Relaxed structures: Fm-3m Ni(100) on Fm-3m BaTe(100)

4 cells of Ni(100) on 1 of BaTe(100), with [01-1] along [011]; the film is strained by +1.2% and +1.2% in the plane and −1.3% along its normal. The learned potential PET-MAD placed the film on the substrate, for up to three pairs of terminations. DFT then relaxed up to 6 Å on each side of the interface, with the rest of the substrate held and the rest of the film rigid, and the same atoms of each slab alone.

The interface (Ba6Ni28Te6), relaxed in r2SCAN+rVV10:
40
Lattice="4.9642 0 0 0 4.9642 0 0 0 43.2" pbc="T T F"
Te 0.005 0.005 6.534
Ba 2.488 2.485 6.613
Ba 0.006 0.006 10.015
Te 2.486 2.489 10.035
Te 0 0 13.537
Ba 2.482 2.482 13.537
Ba 0 0 17.047
Te 2.482 2.482 17.047
Te 4.962 4.958 20.474
Ba 2.479 2.476 20.566
Ba 4.958 4.95 23.902
Te 2.476 2.467 24.381
Ni 1.233 1.226 26.44
Ni 3.715 1.226 26.44
Ni 1.233 3.707 26.44
Ni 3.715 3.708 26.439
Ni 4.956 2.466 28.119
Ni 2.474 4.949 28.119
Ni 4.956 4.949 28.064
Ni 2.474 2.467 28.15
Ni 1.23 1.223 29.822
Ni 3.718 1.223 29.821
Ni 1.23 3.71 29.822
Ni 3.718 3.71 29.821
Ni 2.474 2.467 31.53
Ni 4.956 2.467 31.53
Ni 2.474 4.949 31.53
Ni 4.956 4.949 31.53
Ni 1.233 1.226 33.242
Ni 3.715 1.226 33.242
Ni 1.233 3.708 33.242
Ni 3.715 3.708 33.242
Ni 2.474 2.467 34.954
Ni 4.956 2.467 34.954
Ni 2.474 4.949 34.954
Ni 4.956 4.949 34.954
Ni 1.233 1.226 36.666
Ni 3.715 1.226 36.666
Ni 1.233 3.708 36.666
Ni 3.715 3.708 36.666

The strained slab of Fm-3m Ni(100) alone (Ni28), relaxed in r2SCAN+rVV10:
28
Lattice="4.9642 0 0 0 4.9642 0 0 0 24" pbc="T T F"
Ni 1.232 1.226 6.92
Ni 3.715 1.226 6.92
Ni 1.232 3.708 6.92
Ni 3.715 3.708 6.92
Ni 2.474 2.467 8.563
Ni 4.956 2.467 8.563
Ni 2.474 4.949 8.563
Ni 4.956 4.949 8.563
Ni 1.232 1.226 10.292
Ni 3.715 1.226 10.292
Ni 1.232 3.708 10.292
Ni 3.715 3.708 10.292
Ni 2.474 2.467 12
Ni 4.956 2.467 12
Ni 2.474 4.949 12
Ni 4.956 4.949 12
Ni 1.232 1.226 13.712
Ni 3.715 1.226 13.712
Ni 1.232 3.708 13.712
Ni 3.715 3.708 13.712
Ni 2.474 2.467 15.424
Ni 4.956 2.467 15.424
Ni 2.474 4.949 15.424
Ni 4.956 4.949 15.424
Ni 1.232 1.226 17.135
Ni 3.715 1.226 17.135
Ni 1.232 3.708 17.135
Ni 3.715 3.708 17.135
